Relaxed surfaces of SrAl2C2 (P63/mmc)

Miller indices refer to the conventional cell with roughly a = 3.5 Å, c = 13.3 Å. A slab's termination, or an adsorbate's site, needn't be the most stable one. Unless it was free, the lattice is the bulk crystal's, which may come from another functional.

A (0001) slab (8 Al, 8 C and 4 Sr atoms), relaxed in r2SCAN:
20
Lattice="3.5047 0 0 0 6.0704 0 0 0 28.6116" pbc="T T F"
Sr 0 5.971 7.977
C 1.752 0.968 9.637
C 0 4.115 9.786
Al 0 2.122 10.017
Al 1.752 4.989 10.205
Al 1.752 1.032 11.796
Al 0 4.043 11.871
C 0 2.026 12.272
C 1.752 5.073 12.349
Sr 0 0.012 14.292
Sr 1.752 3.047 14.32
C 0 2.038 16.262
C 1.752 5.061 16.34
Al 1.752 1.008 16.74
Al 0 4.068 16.816
Al 0 1.954 18.407
Al 1.752 5.158 18.594
C 1.752 1.08 18.826
C 0 4.003 18.975
Sr 1.752 2.936 20.635

A (0001) slab (4 Al, 4 C and 2 Sr atoms), relaxed in r2SCAN:
10
Lattice="3.5047 0 0 -1.7524 3.0352 0 0 0 26.9379" pbc="T T F"
Al 1.752 1.012 7.73
C 0 2.023 8.129
Sr 0 0 10.168
C 0 2.023 12.161
Al 1.752 1.012 12.632
Al 0 2.023 14.306
C 1.752 1.012 14.777
Sr 0 0 16.77
C 1.752 1.012 18.809
Al 0 2.023 19.207

A (10-10) slab (16 Al, 16 C and 8 Sr atoms), relaxed in r2SCAN:
40
Lattice="3.5047 0 0 0 13.2116 0 0 0 27.5407" pbc="T T F"
Sr 0 3.303 7.672
C 1.752 1.475 8.863
C 1.752 5.131 8.863
Al 1.752 7.124 8.908
Al 1.752 12.693 8.908
C 0 7.745 9.655
C 0 12.072 9.655
Al 0 1.027 9.822
Al 0 5.579 9.822
Sr 1.752 9.909 10.3
Sr 1.752 3.303 10.881
Al 0 7.408 11.732
Al 0 12.409 11.732
C 0 1.341 11.844
C 0 5.265 11.844
C 1.752 7.894 12.694
C 1.752 11.923 12.694
Al 1.752 0.857 12.804
Al 1.752 5.749 12.804
Sr 0 9.909 13.615
Sr 0 3.303 13.926
Al 1.752 7.462 14.737
Al 1.752 12.355 14.737
C 1.752 1.288 14.846
C 1.752 5.318 14.846
C 0 7.947 15.697
C 0 11.87 15.697
Al 0 0.803 15.808
Al 0 5.803 15.808
Sr 1.752 9.909 16.659
Sr 1.752 3.303 17.241
Al 0 7.633 17.719
Al 0 12.184 17.719
C 0 1.139 17.886
C 0 5.466 17.886
Al 1.752 0.518 18.633
Al 1.752 6.087 18.633
C 1.752 8.081 18.678
C 1.752 11.736 18.678
Sr 0 9.909 19.869
